Relaxed surfaces of YAg4Cd8 (I4/mmm)

Miller indices refer to the conventional cell with roughly a = 9.9 Å, c = 5.6 Å. A slab's termination, or an adsorbate's site, needn't be the most stable one. Unless it was free, the lattice is the bulk crystal's, which may come from another functional.

A (411) slab (20 Ag, 40 Cd and 5 Y atoms), relaxed in r2SCAN+rVV10 with the first 23 atoms held:
65
Lattice="10.8007 0 0 0.103 11.2009 0 0 0 26.1581" pbc="T T F"
Cd 9.589 3.176 11.533
Cd 9.389 8.293 11.658
Cd 5.897 8.397 11.739
Cd 3.171 9.797 11.661
Ag 3.261 1.395 11.993
Ag 3.312 6.995 11.993
Cd 0.728 5.594 12.248
Cd 3.454 4.194 12.325
Cd 8.036 5.698 12.328
Cd 7.836 10.815 12.453
Ag 1.121 2.79 13.079
Y 6.522 2.79 13.079
Ag 1.173 8.391 13.079
Cd 5.31 5.967 13.705
Cd 9.589 1.387 13.833
Cd 5.11 11.083 13.83
Cd 1.618 11.187 13.91
Ag 9.782 4.185 14.165
Ag 9.834 9.786 14.165
Cd 7.249 8.384 14.419
Cd 9.976 6.984 14.497
Cd 3.757 8.488 14.5
Cd 3.454 2.404 14.625
Cd 9.056 0 8.078
Cd 5.939 0.127 8.096
Ag 0.824 1.073 8.105
Cd 1.565 9.615 8.08
Cd 5.277 5.287 8.198
Ag 9.728 2.852 8.782
Ag 9.855 8.529 8.826
Y 4.438 8.408 9.001
Cd 3.278 0.414 9.147
Cd 7.486 6.972 9.144
Cd 2.71 5.46 9.457
Cd 10.1 5.623 9.529
Ag 7.516 4.205 9.771
Ag 7.524 9.652 9.782
Cd 4.919 2.847 10.021
Cd 1.573 2.926 10.111
Cd 7.668 1.454 10.192
Cd 1.317 7.823 10.214
Y 0.161 11.193 10.892
Ag 5.396 0.002 10.992
Ag 5.516 5.64 10.981
Y 2.178 5.54 15.184
Ag 7.647 5.595 15.162
Ag 7.621 11.187 15.187
Cd 1.102 8.793 15.801
Cd 0.657 2.711 16.044
Cd 5.351 4.209 16.042
Cd 8.094 2.785 16.142
Ag 5.468 1.45 16.411
Ag 5.64 7.171 16.451
Cd 10.337 0.164 16.586
Cd 2.844 0.136 16.824
Cd 5.673 9.878 16.947
Cd 10 5.11 16.951
Y 8.86 8.332 17.203
Ag 3.108 3.069 17.296
Ag 3.317 8.49 17.448
Cd 7.799 0.327 17.945
Cd 7.299 5.481 17.992
Cd 3.75 5.744 17.989
Cd 1.013 6.86 18.123
Ag 0.74 9.612 18.417

A (111) slab (20 Ag, 40 Cd and 5 Y atoms), relaxed in r2SCAN+rVV10 with the first 22 atoms held:
65
Lattice="11.2013 0 0 -2.7507 10.8583 0 0 0 25.4333" pbc="T T F"
Ag 0.05 4.32 10.89
Ag 5.65 4.32 10.89
Ag -1.326 9.749 10.89
Ag 4.275 9.749 10.89
Cd -0.315 7.117 11.055
Cd 1.475 9.416 11.055
Cd 2.85 3.486 11.303
Cd 5.771 7.24 11.303
Y 8.451 2.141 11.97
Cd 2.85 0.796 12.637
Cd 8.379 7.9 12.637
Cd 1.475 5.724 12.885
Cd 3.264 8.023 12.885
Ag -1.326 5.391 13.05
Ag 4.275 5.391 13.05
Ag -2.701 10.82 13.05
Ag 2.9 10.82 13.05
Cd 5.286 2.758 13.215
Cd 7.075 5.057 13.215
Cd 0.171 2.881 13.463
Cd 5.7 9.985 13.463
Y 0.099 8.64 14.13
Y -2.722 10.836 8.104
Cd 0.053 5.757 8.389
Cd 2.883 9.393 8.389
Ag 1.458 3.192 8.631
Cd 4.198 3.52 8.574
Cd 6.07 5.925 8.574
Ag 0.09 8.648 8.639
Ag 5.714 8.661 8.631
Cd 8.076 0.566 8.716
Cd 9.885 2.89 8.716
Ag 7.139 3.162 8.928
Cd 2.995 0.75 9.069
Cd 8.459 7.771 9.069
Y 2.919 6.446 9.878
Cd 5.517 1.355 10.444
Cd 8.492 5.177 10.444
Cd 0.448 1.564 10.785
Cd 7.045 10.04 10.785
Cd 2.762 3.501 14.693
Cd 5.735 7.321 14.693
Cd 7.068 1.356 15.016
Cd 8.871 3.674 15.016
Ag 4.2 0.971 15.162
Ag 2.906 6.456 15.204
Ag 8.541 6.548 15.162
Ag 9.835 1.063 15.278
Cd 1.427 0.718 15.456
Cd 8.105 9.298 15.456
Cd 0.084 5.59 15.616
Cd 3.052 9.404 15.616
Y 5.632 4.334 16.234
Cd 0.138 2.953 16.957
Cd 5.621 10 16.957
Ag 1.404 7.625 17.184
Cd -1.338 7.868 17.348
Cd 0.495 10.224 17.348
Ag 3.02 2.258 17.353
Ag 8.192 2.342 17.394
Ag 7.003 7.376 17.353
Cd 2.448 4.906 17.535
Cd 4.296 7.281 17.535
Cd 5.634 1.234 17.701
Cd 8.638 5.094 17.701

A (211) slab (12 Ag, 24 Cd and 3 Y atoms), relaxed in r2SCAN+rVV10 with the first 13 atoms held:
39
Lattice="7.4184 0 0 -3.115 10.3417 0 0 0 24.8479" pbc="T T F"
Cd 5.213 0.918 11.144
Cd -0.725 9.796 11.074
Cd 4.174 4.252 11.271
Ag -0.519 3.249 11.8
Ag 1.633 8.42 11.8
Cd 2.206 2.246 12.328
Cd 1.167 5.581 12.455
Cd 3.99 7.044 12.525
Cd -0.725 7.858 13.25
Y 0 0 13.512
Ag 3.709 0 13.512
Ag -1.558 5.171 13.512
Cd 5.029 2.484 13.774
Cd 1.219 6.029 7.718
Cd 3.984 7.485 7.795
Cd 6.11 0.361 8.111
Ag 3.885 4.698 8.386
Ag -1.589 9.537 8.365
Cd 1.042 8.737 8.842
Cd 3.322 1.745 8.9
Cd 6.126 3.258 8.908
Cd 1.414 3.938 9.745
Ag 0.561 1.32 10.053
Y -1.077 6.45 10.079
Ag 2.629 6.451 10.151
Cd 3.996 8.977 10.431
Cd 0.375 3.297 14.44
Cd 3.102 4.712 14.397
Cd 2.045 8.12 14.677
Ag 4.945 7.014 15.349
Ag 2.694 1.976 15.414
Cd 0.144 6.229 15.835
Cd -0.843 9.475 15.832
Cd 4.936 0.643 16.194
Ag 3.861 9.172 16.53
Y 5.307 3.948 16.584
Cd 0.192 1.519 16.777
Ag 1.446 4.011 16.934
Cd 2.891 6.348 17.023

A (411) slab (20 Ag, 40 Cd and 5 Y atoms), relaxed in r2SCAN+rVV10 with the first 26 atoms held:
65
Lattice="10.8007 0 0 0.103 11.2009 0 0 0 25.9035" pbc="T T F"
Ag 3.209 0.02 10.907
Ag 3.261 5.621 10.907
Y 8.661 5.621 10.907
Cd 7.45 8.797 11.533
Cd 7.146 2.713 11.658
Cd 3.654 2.817 11.739
Cd 0.928 4.217 11.661
Ag 1.07 1.415 11.993
Ag 1.121 7.016 11.993
Cd 9.286 0.014 12.248
Cd 5.794 0.117 12.328
Cd 1.314 9.814 12.325
Cd 5.594 5.234 12.453
Ag 9.731 2.81 13.079
Y 4.382 8.411 13.079
Ag 9.782 8.411 13.079
Cd 3.068 0.386 13.705
Cd 2.867 5.503 13.83
Cd 7.45 7.007 13.833
Cd 10.176 5.607 13.91
Ag 7.591 4.205 14.165
Ag 7.643 9.806 14.165
Cd 5.007 2.804 14.419
Cd 7.733 1.404 14.497
Cd 1.515 2.908 14.5
Cd 1.314 8.024 14.625
Ag 10.011 1.35 7.788
Cd 10.12 4.066 7.822
Cd 6.944 5.547 8.039
Cd 3.78 5.579 8.066
Ag 9.476 6.677 8.104
Cd 3.145 10.842 8.137
Ag 7.621 2.838 8.697
Ag 7.564 8.429 8.769
Y 2.091 2.74 8.954
Cd 5.225 1.368 9.193
Cd 1.093 5.955 9.157
Cd 8.001 11.184 9.396
Cd 0.621 10.977 9.59
Ag 5.352 4.047 9.795
Ag 5.381 9.807 9.796
Cd 2.779 8.421 10.023
Cd 10.196 8.491 10.13
Cd 5.529 7.044 10.152
Cd 9.824 2.426 10.341
Ag 5.408 0.002 15.154
Ag 5.365 5.608 15.166
Y 10.845 11.169 15.169
Cd 9.589 3.309 15.957
Cd 3.223 9.795 16.012
Cd 9.279 8.308 16.06
Cd 5.965 8.375 16.152
Ag 3.447 1.577 16.443
Ag 3.337 7.053 16.434
Cd 0.777 5.678 16.657
Cd 8.272 5.702 16.699
Cd 3.455 4.276 16.992
Cd 7.804 10.703 16.98
Y 6.553 2.714 17.15
Ag 1.103 2.817 17.338
Ag 0.954 8.671 17.276
Cd 5.693 5.904 17.919
Cd 1.588 0.108 17.985
Cd 9.616 1.249 17.977
Cd 5.114 11.036 18.006

A (101) slab (12 Ag, 24 Cd and 3 Y atoms), relaxed in r2SCAN+rVV10 with the first 15 atoms held:
39
Lattice="7.4184 0 0 1.0383 7.3453 0 0 0 29.4868" pbc="T T F"
Cd 6.067 5.27 12.194
Cd 2.206 1.916 12.471
Cd 5.029 0.654 13.215
Ag 6.899 2.771 13.215
Cd 1.351 4.888 13.215
Ag 3.709 6.443 13.215
Cd 4.174 3.626 13.959
Cd 0.313 0.272 14.236
Cd 3.136 0.735 15.626
Ag 5.861 1.869 15.626
Cd 1.167 3.002 15.626
Ag 2.671 5.542 15.626
Y 6.38 5.542 15.626
Cd 3.99 3.466 17.015
Cd 0.129 0.112 17.293
Cd 4.301 3.736 8.004
Cd 7.053 2.605 8.308
Cd 3.567 6.619 8.308
Ag 4.927 0.939 8.5
Ag 1.62 4.747 8.5
Cd 6.395 5.554 9
Cd 2.308 2.005 9.256
Y 0.04 0.034 10.714
Ag 7.926 3.647 10.788
Ag 4.72 7.337 10.788
Cd 5.145 2.545 10.932
Cd 3.24 4.738 10.932
Ag 4.847 0.922 18.054
Cd 6.688 3.093 18.082
Ag 1.591 4.67 18.054
Cd 3.998 6.189 18.082
Cd 2.086 1.812 18.523
Cd 6.694 5.814 19.279
Y 4.194 3.643 20.21
Ag 3.764 0.039 20.548
Cd 6.455 1.187 20.538
Ag 0.565 3.722 20.548
Cd 2.078 6.225 20.538
Cd 1.819 1.58 21.583

A (310) slab (32 Ag, 64 Cd and 8 Y atoms), relaxed in r2SCAN+rVV10:
104
Lattice="5.5508 0 0 0 30.7667 0 0 0 27.6067" pbc="T T F"
Ag 1.378 24.755 7.843
Ag 4.173 24.755 7.843
Cd 0 27.234 7.925
Cd 2.775 3.342 8.269
Cd 2.775 11.571 8.343
Cd 0 18.668 8.3
Cd 0 4.479 8.44
Cd 2.775 19.805 8.483
Cd 2.775 26.952 9.005
Cd 0 1.277 9.096
Ag 1.347 29.445 9.122
Ag 4.203 29.445 9.122
Cd 0 11.214 9.207
Cd 2.775 16.367 9.248
Ag 1.403 13.803 9.328
Ag 4.148 13.803 9.328
Y 0 21.574 9.361
Y 2.775 6.222 9.463
Cd 0 8.219 9.597
Cd 2.775 23.143 9.568
Cd 2.775 0.836 10.128
Cd 2.775 9.345 10.159
Cd 0 16.044 10.2
Cd 0 24.76 10.29
Ag 1.378 3.204 10.839
Ag 4.173 3.204 10.839
Ag 1.401 18.406 10.813
Ag 4.15 18.406 10.813
Cd 0 5.629 11.14
Cd 0 27.598 11.079
Cd 2.775 20.802 11.256
Cd 2.775 12.162 11.412
Cd 2.775 28.898 11.492
Cd 0 13.444 11.745
Cd 2.775 25.699 11.911
Y 0 0.003 12.189
Ag 1.384 7.801 12.232
Ag 4.166 7.801 12.232
Cd 0 10.368 12.215
Ag 1.399 23.084 12.157
Ag 4.152 23.084 12.157
Y 2.775 15.324 12.408
Cd 0 20.451 12.416
Cd 2.775 5.174 12.478
Cd 2.775 1.894 12.901
Cd 0 17.255 12.97
Cd 0 25.264 13.279
Cd 0 3.147 13.403
Cd 2.775 9.914 13.445
Cd 2.775 18.525 13.39
Ag 1.388 27.678 13.635
Ag 4.163 27.678 13.635
Ag 1.388 12.319 13.972
Ag 4.163 12.319 13.972
Cd 0 6.083 14.203
Cd 2.775 21.472 14.217
Cd 2.775 30.083 14.162
Cd 0 14.732 14.328
Cd 0 22.741 14.636
Cd 2.775 7.336 14.705
Cd 2.775 4.056 15.129
Cd 0 19.545 15.19
Y 2.775 24.672 15.199
Ag 1.384 1.429 15.374
Ag 4.166 1.429 15.374
Y 0 9.227 15.418
Cd 0 29.629 15.392
Ag 1.399 16.913 15.45
Ag 4.152 16.913 15.45
Cd 2.775 14.297 15.696
Cd 0 26.553 15.862
Cd 2.775 11.099 16.114
Cd 2.775 27.834 16.195
Cd 2.775 19.195 16.35
Cd 0 3.601 16.467
Cd 0 12.399 16.528
Ag 1.378 6.026 16.767
Ag 4.173 6.026 16.767
Ag 1.401 21.59 16.794
Ag 4.15 21.59 16.794
Cd 0 15.237 17.317
Cd 0 23.952 17.406
Cd 2.775 30.652 17.448
Cd 2.775 8.394 17.479
Cd 0 1.011 18.01
Cd 2.775 16.854 18.039
Y 2.775 3.008 18.144
Y 0 18.423 18.246
Ag 1.403 26.193 18.279
Ag 4.148 26.193 18.279
Cd 2.775 23.63 18.359
Cd 0 28.783 18.399
Cd 0 7.953 18.511
Ag 1.347 10.552 18.484
Ag 4.203 10.552 18.484
Cd 2.775 13.044 18.601
Cd 2.775 20.192 19.124
Cd 0 4.751 19.167
Cd 2.775 5.888 19.337
Cd 0 21.329 19.307
Cd 2.775 28.425 19.263
Cd 0 12.763 19.681
Ag 1.378 15.242 19.764
Ag 4.173 15.242 19.764

A (112) slab (32 Ag, 64 Cd and 8 Y atoms), relaxed in r2SCAN+rVV10 with the first 38 atoms held:
104
Lattice="7.4184 0 0 0 27.5185 0 0 0 25.5953" pbc="T T F"
Cd 1.167 4.501 11.114
Cd 1.167 9.258 11.114
Cd 1.167 18.261 11.114
Cd 1.167 23.017 11.114
Ag 5.861 3.44 11.511
Ag 5.861 10.319 11.511
Ag 5.861 17.199 11.511
Ag 5.861 24.079 11.511
Cd 3.136 2.378 11.908
Cd 3.136 11.381 11.908
Cd 3.136 16.138 11.908
Cd 3.136 25.14 11.908
Cd 3.99 5.423 12.253
Cd 3.99 8.337 12.253
Cd 3.99 19.182 12.253
Cd 3.99 22.096 12.253
Ag 1.633 0 12.798
Y 5.342 0 12.798
Ag 1.633 6.88 12.798
Ag 1.633 13.759 12.798
Y 5.342 13.759 12.798
Ag 1.633 20.639 12.798
Cd 6.693 5.423 13.343
Cd 6.693 8.337 13.343
Cd 6.693 19.182 13.343
Cd 6.693 22.096 13.343
Cd 0.129 2.378 13.687
Cd 0.129 11.381 13.687
Cd 0.129 16.138 13.687
Cd 0.129 25.14 13.687
Ag 4.823 3.44 14.085
Ag 4.823 10.319 14.085
Ag 4.823 17.199 14.085
Ag 4.823 24.079 14.085
Cd 2.098 4.501 14.482
Cd 2.098 9.258 14.482
Cd 2.098 18.261 14.482
Cd 2.098 23.017 14.482
Ag 3.228 0.074 7.641
Ag 6.369 7.465 7.679
Y 0.135 0.106 8.063
Cd 1.111 5.492 8.236
Cd 1.573 8.393 8.207
Cd 1.385 19.256 8.291
Cd 1.379 22.16 8.287
Cd 2.256 2.647 8.484
Cd 2.181 25.056 8.47
Ag 6.944 3.342 8.801
Cd 2.291 11.169 8.828
Cd 2.192 16.322 8.802
Ag 6.928 24.096 8.848
Ag 6.906 10.099 8.901
Ag 6.896 17.395 8.931
Cd 4.396 4.617 9.109
Cd 4.34 9.027 9.05
Cd 4.271 18.318 9.182
Cd 4.253 23.112 9.246
Cd 5.017 26.061 9.426
Cd 4.974 1.519 9.47
Cd 4.959 15.281 9.541
Cd 4.981 12.223 9.555
Ag 3.04 20.688 10.039
Ag 2.864 6.794 10.088
Ag 2.719 13.75 10.147
Ag 2.747 -0.001 10.318
Y 6.416 20.679 10.264
Y 6.465 6.86 10.458
Cd 0.282 12.295 10.66
Cd 0.251 15.163 10.676
Cd 0.354 1.529 10.833
Cd 0.317 26.039 10.797
Cd 2.948 12.28 14.799
Cd 2.911 15.288 14.762
Cd 3.014 1.404 14.919
Cd 2.983 26.055 14.935
Y 4.218 20.62 15.138
Y 4.267 6.92 15.331
Ag 0.518 13.759 15.277
Ag 0.546 27.509 15.448
Ag 0.401 20.553 15.507
Ag 0.225 6.929 15.556
Cd 5.702 25.983 16.04
Cd 5.725 1.522 16.054
Cd 5.709 15.279 16.126
Cd 5.666 12.302 16.169
Cd 6.43 9.352 16.349
Cd 6.412 4.559 16.413
Cd 6.287 18.376 16.487
Cd 6.343 22.786 16.545
Ag 3.788 3.636 16.664
Ag 3.755 10.336 16.747
Ag 3.777 23.859 16.695
Cd 1.073 2.562 16.793
Ag 3.739 17.101 16.795
Cd 0.974 24.928 16.767
Cd 1.084 11.297 17.125
Cd 1.009 16.407 17.112
Cd 1.88 5.497 17.304
Cd 1.886 8.401 17.308
Cd 2.154 19.252 17.359
Cd 1.692 22.153 17.389
Y 3.13 13.865 17.533
Ag 4.314 21.225 17.917
Ag 0.037 13.833 17.954

A (301) slab (16 Ag, 32 Cd and 4 Y atoms), relaxed in r2SCAN+rVV10 with the first 22 atoms held:
52
Lattice="9.7293 0 0 4.8646 9.6431 0 0 0 26.5007" pbc="T T F"
Cd 4.865 8.286 11.471
Cd 9.729 1.697 11.746
Ag 2.432 0.029 11.85
Ag 7.297 0.029 11.85
Y 4.865 4.85 11.85
Cd 8.228 4.85 11.85
Cd 11.231 4.85 11.85
Cd 9.729 8.004 11.954
Cd 4.865 1.415 12.229
Ag 2.432 2.425 13.25
Ag 7.297 2.425 13.25
Cd 6.925 7.247 13.25
Cd 12.533 7.247 13.25
Cd 9.729 3.436 14.271
Cd 9.729 6.489 14.547
Y 0 0 14.65
Cd 3.363 0 14.65
Cd 6.366 0 14.65
Ag 2.432 4.822 14.65
Ag 7.297 4.822 14.65
Cd 4.865 3.154 14.754
Cd 4.865 6.207 15.03
Ag 7.205 2.173 7.831
Cd 7.6 7.632 7.801
Cd 4.861 3.476 8.582
Ag 7.303 4.899 8.887
Cd 1.497 0.272 9.012
Cd 4.886 6.598 8.988
Cd 13.245 9.615 9.002
Cd 9.764 3.267 9.118
Ag 2.558 4.903 9.19
Cd 9.815 6.27 9.169
Y 4.984 0.084 9.25
Cd 2.818 2.414 10.317
Ag 12.088 7.387 10.289
Cd 6.978 2.544 10.512
Ag 7.342 7.187 10.528
Cd 2.074 2.345 15.992
Ag 12.086 7.243 15.986
Cd 7.591 2.43 16.227
Ag 7.369 7.171 16.195
Y 9.818 4.746 17.226
Cd 4.846 1.54 17.353
Cd 3.58 4.715 17.391
Cd 9.657 8.183 17.385
Ag 7.215 9.631 17.449
Cd 6.435 4.79 17.456
Cd 4.882 7.908 17.505
Ag 12.18 9.581 17.467
Cd 9.643 1.379 17.922
Ag 2.179 2.739 18.708
Cd 11.945 6.887 18.745

A (001) slab (16 Ag, 32 Cd and 4 Y atoms), relaxed in r2SCAN+rVV10 with the first 26 atoms held:
52
Lattice="9.7293 0 0 0 9.7293 0 0 0 25.0139" pbc="T T F"
Cd 2.061 0 10.425
Cd 7.669 0 10.425
Cd 4.865 1.501 10.425
Cd 0 2.061 10.425
Cd 1.501 4.865 10.425
Y 4.865 4.865 10.425
Cd 8.228 4.865 10.425
Cd 0 7.669 10.425
Cd 4.865 8.228 10.425
Ag 2.432 2.432 11.813
Ag 7.297 2.432 11.813
Ag 2.432 7.297 11.813
Ag 7.297 7.297 11.813
Y 0 0 13.201
Cd 3.363 0 13.201
Cd 6.366 0 13.201
Cd 4.865 2.804 13.201
Cd 0 3.363 13.201
Cd 2.804 4.865 13.201
Cd 6.925 4.865 13.201
Cd 0 6.366 13.201
Cd 4.865 6.925 13.201
Ag 2.432 2.432 14.588
Ag 7.297 2.432 14.588
Ag 2.432 7.297 14.588
Ag 7.297 7.297 14.588
Cd 3.446 0 7.673
Cd 6.284 0 7.673
Cd 4.865 2.75 7.728
Cd 0 3.446 7.673
Cd 2.75 4.865 7.728
Cd 6.98 4.865 7.728
Cd 0 6.284 7.673
Cd 4.865 6.98 7.728
Y 0 0 7.987
Ag 2.321 2.321 8.804
Ag 7.408 2.321 8.804
Ag 2.321 7.408 8.804
Ag 7.408 7.408 8.804
Y 4.865 4.865 15.486
Cd 2.125 0 15.979
Cd 7.604 0 15.979
Cd 4.865 1.425 16.045
Cd 0 2.125 15.979
Cd 1.425 4.865 16.045
Cd 8.304 4.865 16.045
Cd 0 7.604 15.979
Cd 4.865 8.304 16.045
Ag 3.384 3.384 17.443
Ag 6.346 3.384 17.443
Ag 3.384 6.346 17.443
Ag 6.346 6.346 17.443

A (510) slab (24 Ag, 48 Cd and 6 Y atoms), relaxed in r2SCAN+rVV10 with the first 34 atoms held:
78
Lattice="5.5508 0 0 2.7754 24.8049 0 0 0 27.5205" pbc="T T F"
Cd 5.551 15.783 11.466
Cd 2.775 24.145 11.608
Cd 2.775 17.06 11.722
Cd 5.551 4.22 12.013
Ag 1.388 6.678 12.126
Ag 4.163 6.678 12.126
Y 5.551 19.081 12.126
Cd 2.775 9.136 12.238
Cd 2.775 21.101 12.53
Cd 2.775 14.016 12.644
Cd 5.551 22.379 12.785
Ag 1.388 11.448 13.08
Ag 4.163 11.448 13.08
Cd 2.775 0.518 13.374
Cd 5.551 8.881 13.516
Cd 5.551 1.796 13.63
Cd 5.551 13.761 13.921
Y 2.775 3.816 14.034
Ag 4.163 16.219 14.034
Ag 6.938 16.219 14.034
Cd 2.775 18.677 14.146
Cd 5.551 5.837 14.438
Cd 2.775 23.556 14.552
Cd 2.775 7.114 14.693
Ag 4.163 20.989 14.988
Ag 6.938 20.989 14.988
Cd 2.775 10.058 15.282
Cd 5.551 18.421 15.424
Cd 5.551 11.336 15.538
Cd 5.551 23.301 15.829
Ag 1.388 0.954 15.942
Ag 4.163 0.954 15.942
Y 2.775 13.356 15.942
Cd 5.551 3.412 16.054
Cd 2.771 22.009 7.708
Cd 5.546 23.18 7.757
Y 5.547 0.2 8.538
Cd 2.771 2.067 8.534
Cd 5.564 19.737 8.914
Cd 5.546 3.411 8.952
Ag 6.939 17.144 9.328
Ag 4.221 17.191 9.343
Cd 5.551 6.342 9.528
Cd 2.775 7.639 9.67
Cd 2.906 14.616 9.767
Cd 2.779 19.532 9.897
Ag 4.183 21.961 10.224
Ag 6.922 21.962 10.225
Cd 2.764 11.605 10.408
Cd 5.551 24.436 10.384
Y 5.548 9.514 10.465
Cd 2.775 4.529 10.618
Cd 5.546 12.813 10.723
Ag 1.398 1.945 11.171
Ag 4.153 1.946 11.168
Cd 5.551 15.37 16.351
Cd 2.777 16.676 16.557
Cd 5.547 8.212 16.707
Ag 1.417 5.673 16.889
Ag 4.131 5.671 16.889
Cd 2.776 19.539 17.133
Cd 2.775 3.136 17.275
Cd 5.551 20.802 17.394
Cd 2.774 8.014 17.752
Ag 1.405 10.499 17.832
Ag 4.143 10.499 17.83
Y 2.775 22.799 17.797
Cd 5.549 12.943 18.068
Cd 2.777 0.188 18.415
Cd 5.552 1.119 18.467
Cd 5.551 17.817 18.631
Ag 4.138 15.302 18.777
Ag 6.964 15.301 18.776
Cd 2.775 12.751 19.035
Cd 2.776 17.628 19.702
Ag 4.123 20.169 19.689
Ag 6.976 20.168 19.69
Cd 5.549 22.591 19.808
